Relaxed point defects in Co7NiSi16 (Fm-3m)

Each is one defect in a periodic cell, named by the atoms that it adds and removes. Nearby atoms may have rearranged, and its site needn't be the most stable one. Unless it was free, the lattice is the bulk crystal's, which may come from another functional.

One interstitial Cl atom (ClCo28Ni4Si64), relaxed in r2SCAN with the lattice free:
97
Lattice="0 0 -10.6754 10.74 0 0 0 -10.6754 0" pbc="T T T"
Si 4 -6.631 -9.36
Si 6.694 -6.644 -9.353
Si 4 -4.046 -9.36
Si 6.694 -4.033 -9.353
Si 1.272 -9.342 -9.35
Si 9.474 -9.273 -9.28
Si 1.324 -6.662 -9.328
Si 9.37 -6.683 -9.327
Si 1.324 -4.015 -9.328
Si 9.37 -3.993 -9.327
Si 9.474 -1.404 -9.28
Si 1.272 -1.334 -9.35
Si 3.781 -9.145 -9.153
Si 3.781 -1.531 -9.153
Si 6.848 -9.136 -9.143
Si 6.848 -1.541 -9.143
Co 8.043 -0.001 -8.084
Co 5.33 -8.025 -8.032
Co 10.738 -7.975 -7.982
Co 2.676 -5.338 -8.012
Co 8.029 -5.338 -8.028
Co 5.33 -2.652 -8.032
Co 10.738 -2.702 -7.982
Co 2.642 -0.001 -8.012
Si 1.324 -9.321 -6.669
Si 6.694 -9.346 -6.651
Si 9.37 -9.32 -6.691
Si 1.338 -6.657 -6.665
Si 3.998 -6.679 -6.686
Si 6.707 -6.685 -6.692
Si 9.369 -6.659 -6.666
Si 1.338 -4.019 -6.665
Si 3.998 -3.998 -6.686
Si 6.707 -3.992 -6.692
Si 9.369 -4.018 -6.666
Si 1.324 -1.356 -6.669
Si 9.37 -1.357 -6.691
Si 6.694 -1.331 -6.651
Si 4 -9.353 -6.638
Si 4 -1.324 -6.638
Co 2.676 -8.004 -5.346
Co 8.029 -8.021 -5.346
Ni 5.361 -5.338 -5.346
Co 10.718 -5.338 -5.346
Co 2.676 -2.672 -5.346
Co 8.029 -2.656 -5.346
Co 5.369 -0.001 -5.346
Ni 10.692 -0.001 -5.346
Si 4 -9.353 -4.053
Si 4 -1.324 -4.053
Si 1.324 -9.321 -4.022
Si 6.694 -9.346 -4.04
Si 9.37 -9.32 -4.001
Si 1.338 -6.657 -4.026
Si 3.998 -6.679 -4.005
Si 6.707 -6.685 -3.999
Si 9.369 -6.659 -4.025
Si 1.338 -4.019 -4.026
Si 3.998 -3.998 -4.005
Si 6.707 -3.992 -3.999
Si 9.369 -4.018 -4.025
Si 1.324 -1.356 -4.022
Si 9.37 -1.357 -4.001
Si 6.694 -1.331 -4.04
Co 5.33 -8.025 -2.659
Co 10.738 -7.975 -2.709
Co 2.676 -5.338 -2.68
Co 8.029 -5.338 -2.663
Co 5.33 -2.652 -2.659
Co 10.738 -2.702 -2.709
Co 2.642 -0.001 -2.679
Co 8.043 -0.001 -2.608
Si 3.781 -9.145 -1.538
Si 6.848 -9.136 -1.548
Si 3.781 -1.531 -1.538
Si 6.848 -1.541 -1.548
Si 9.474 -9.273 -1.411
Si 1.324 -6.662 -1.363
Si 9.37 -6.683 -1.364
Si 1.324 -4.015 -1.363
Si 9.37 -3.993 -1.364
Si 9.474 -1.404 -1.411
Si 1.272 -9.342 -1.342
Si 4 -6.631 -1.331
Si 6.694 -6.644 -1.338
Si 4 -4.046 -1.331
Si 6.694 -4.033 -1.338
Si 1.272 -1.334 -1.342
Co 8.043 -8.076 -0.008
Co 2.642 -8.005 -0.008
Co 5.369 -5.338 -0.008
Ni 10.692 -5.338 -0.008
Co 2.642 -2.672 -0.008
Co 8.043 -2.6 -0.008
Cl 5.028 -0.001 -0.008
Ni 8.005 -0.001 -0.008
Co 10.649 -0.001 -0.008
